Relaxed surfaces of Ca7Bi3O2 (I4/mmm)

Miller indices refer to the conventional cell with roughly a = 4.7 Å, c = 26.7 Å. A slab's termination, or an adsorbate's site, needn't be the most stable one. Unless it was free, the lattice is the bulk crystal's, which may come from another functional.

A (001) slab (3 Bi, 7 Ca and 2 O atoms), relaxed in r2SCAN+rVV10 with the first 2 atoms held:
12
Lattice="4.724 0 0 0 4.724 0 0 0 25.9756" pbc="T T F"
Bi 2.362 2.362 12.305
Ca 0 0 12.806
Ca 0 0 7.444
Bi 2.362 2.362 7.629
O 0 0 9.881
Ca 2.362 0 9.974
Ca 0 2.362 9.974
Ca 2.362 2.362 15.599
Bi 0 0 16.004
O 2.362 2.362 18.008
Ca 2.362 0 18.259
Ca 0 2.362 18.259

A (001) slab (3 Bi, 7 Ca and 2 O atoms), relaxed in r2SCAN+rVV10:
12
Lattice="4.724 0 0 0 4.724 0 0 0 25.6125" pbc="T T F"
Ca 0 0 7.735
Bi 2.362 2.362 7.998
Ca 2.362 0 10.339
Ca 0 2.362 10.339
O 0 0 10.4
Ca 0 0 12.806
Bi 2.362 2.362 12.806
O 0 0 15.212
Ca 2.362 0 15.274
Ca 0 2.362 15.274
Bi 2.362 2.362 17.614
Ca 0 0 17.877

A (110) slab (12 Bi, 28 Ca and 8 O atoms), relaxed in r2SCAN+rVV10:
48
Lattice="6.6807 0 0 -3.3403 13.3082 0 0 0 28.3814" pbc="T T F"
Ca 1.637 2.296 7.589
Ca -1.703 11.012 7.589
Ca 6.501 0 9.031
Bi 3.259 4.798 9.113
Bi -0.081 8.51 9.113
Bi 3.284 0 9.27
O 0.154 2.336 9.256
Ca -0.036 5.301 9.313
Ca 3.304 8.007 9.313
O 3.494 10.972 9.256
Ca 4.962 2.506 10.562
Ca 1.621 10.803 10.562
Ca 1.667 2.469 10.906
Ca -1.673 10.839 10.906
Bi 0.041 0 12.54
Ca 3.4 0 12.507
O 3.377 2.395 12.538
Bi 0.006 4.785 12.547
Ca 3.347 5.232 12.467
Ca 0.007 8.076 12.467
Bi 3.346 8.523 12.547
O 0.037 10.913 12.538
Ca 5.076 2.505 14.112
Ca 1.736 10.803 14.112
Ca 1.736 2.505 14.269
Ca -1.605 10.803 14.269
Bi 3.381 0 15.841
O 0.037 2.395 15.843
Bi 3.346 4.785 15.834
Bi 0.006 8.523 15.834
O 3.377 10.913 15.843
Ca 0.059 0 15.875
Ca 0.007 5.232 15.914
Ca 3.347 8.076 15.914
Ca 5.008 2.469 17.476
Ca 1.667 10.839 17.476
Ca 1.621 2.506 17.819
Ca -1.719 10.803 17.819
Bi 6.625 0 19.112
O 3.494 2.336 19.126
Ca 3.304 5.301 19.068
Ca -0.036 8.007 19.068
O 0.154 10.972 19.126
Bi -0.081 4.798 19.268
Bi 3.259 8.51 19.268
Ca 3.161 0 19.351
Ca 4.978 2.296 20.793
Ca 1.637 11.012 20.793

A (101) slab (9 Bi, 21 Ca and 6 O atoms), relaxed in r2SCAN+rVV10 with the first 12 atoms held:
36
Lattice="4.724 0 0 -2.362 13.5161 0 0 0 28.4835" pbc="T T F"
Ca 0 9.413 12.161
O 2.362 9.549 12.185
Ca 2.362 11.865 12.596
O 0 0.665 13.008
Ca 2.362 0.801 13.032
Ca 0 3.564 13.522
Bi 0 6.731 14.084
Ca 2.362 9 14.487
Bi 0 11.452 14.922
Ca 0 0.388 15.357
Bi 2.362 2.657 15.76
Ca 2.362 5.825 16.322
Ca 0 10.317 7.365
O 2.362 10.665 7.656
Ca 2.362 12.861 7.699
Ca 2.362 1.81 8.04
O 0 1.76 8.475
Ca 0 4.274 8.937
Bi 0 7.597 9.442
Ca 2.362 9.797 9.704
Bi 0 12.335 10.306
Ca 0 1.224 10.648
Bi 2.362 3.481 11.162
Ca 2.362 6.724 11.539
Ca 0 8.557 16.869
O 2.362 8.688 16.879
Ca 2.362 11.056 17.273
O 2.362 13.396 17.655
Ca 0 13.472 17.755
Ca 0 2.505 18.216
Bi 0 5.936 18.812
Ca 2.362 8.358 19.286
Bi 0 10.625 19.514
Ca 2.362 12.974 20.188
Bi 2.362 1.655 20.4
Ca 2.362 4.67 20.511

A (107) slab (24 Bi, 56 Ca and 16 O atoms), relaxed in r2SCAN+rVV10:
96
Lattice="9.4479 0 0 -2.362 21.2244 0 0 0 26.8681" pbc="T T F"
Ca 7.085 21.02 7.65
Ca 4.737 3.123 7.886
Ca -0.018 3.248 7.858
Bi -0.003 12.734 8.256
Bi 4.727 12.737 8.255
Ca -0.012 16.086 8.279
Ca 4.736 16.087 8.279
O 2.361 16.125 8.787
O 7.088 16.106 8.789
Ca -0.2 6.926 8.981
Ca 4.923 6.883 8.994
Ca 7.084 10.667 8.977
Bi -0.01 19.504 9.153
Bi 4.733 19.496 9.151
O 0.005 1.533 9.414
Ca 2.363 10.892 9.41
Ca 2.385 1.53 9.491
Ca 7.058 1.499 9.514
Bi 2.352 4.945 9.496
O 4.712 1.807 9.678
Bi 7.103 4.771 9.708
Ca 2.362 14.192 9.816
Ca 7.087 14.158 9.835
Ca 2.361 17.635 10.315
Ca 7.086 17.607 10.342
Ca 2.355 20.988 10.889
Bi -0.013 9.086 11.142
Bi 4.742 9.083 11.131
Ca 7.089 20.975 11.052
Ca -0.044 12.374 11.425
Ca 4.769 12.375 11.423
Ca 4.715 3.277 11.523
O 2.363 12.336 11.535
Ca 0.007 3.292 11.554
O 7.086 12.464 11.706
Bi 0 15.779 12
Bi 4.723 15.779 12
Ca 2.369 6.948 12.31
Ca 7.083 6.923 12.437
Ca 0.002 19.139 12.461
Ca 4.719 19.143 12.458
O 2.359 19.197 12.517
O 7.086 19.182 12.573
Bi 2.347 1.227 12.784
Bi 7.099 1.211 12.791
Ca 2.365 10.462 12.937
Ca 7.085 10.483 12.93
Ca 2.362 13.838 13.394
Ca 7.086 13.891 13.474
Ca 2.363 17.246 13.938
Ca 7.083 17.267 13.931
Bi 0.015 5.278 14.085
Bi 4.711 5.294 14.077
O 2.362 8.547 14.295
O 7.089 8.532 14.351
Ca -0.002 8.59 14.407
Ca 4.729 8.586 14.41
Ca 2.365 20.806 14.431
Ca 7.079 20.781 14.558
Bi 4.725 11.95 14.868
Bi 0 11.95 14.868
O 2.362 15.265 15.162
Ca 2.355 3.213 15.314
Ca 7.095 3.227 15.345
O 7.085 15.393 15.333
Ca 0.044 15.355 15.443
Ca 4.679 15.354 15.445
Bi 0.013 18.643 15.726
Bi 4.706 18.646 15.737
Ca 2.359 6.753 15.816
Ca 7.093 6.741 15.979
Ca 2.362 10.122 16.526
Ca 7.087 10.094 16.553
Ca 2.361 13.571 17.033
Ca 7.086 13.537 17.052
Bi 4.707 1.733 17.16
O 7.098 4.698 17.19
Bi 0.01 1.56 17.372
Ca -0.023 4.974 17.377
Ca 4.752 5.005 17.354
O 2.357 4.972 17.454
Ca 7.085 16.837 17.458
Bi 0.01 8.225 17.715
Bi 4.715 8.233 17.717
Ca 2.364 17.061 17.891
Ca 0.2 20.803 17.887
Ca 4.525 20.846 17.874
O 2.36 11.623 18.079
O 7.087 11.604 18.081
Ca 0.012 11.643 18.589
Ca 4.712 11.642 18.589
Bi 0.003 14.995 18.612
Bi 4.721 14.992 18.613
Ca 2.38 3.257 19.01
Ca 7.073 3.382 18.982
Ca 2.363 6.709 19.218
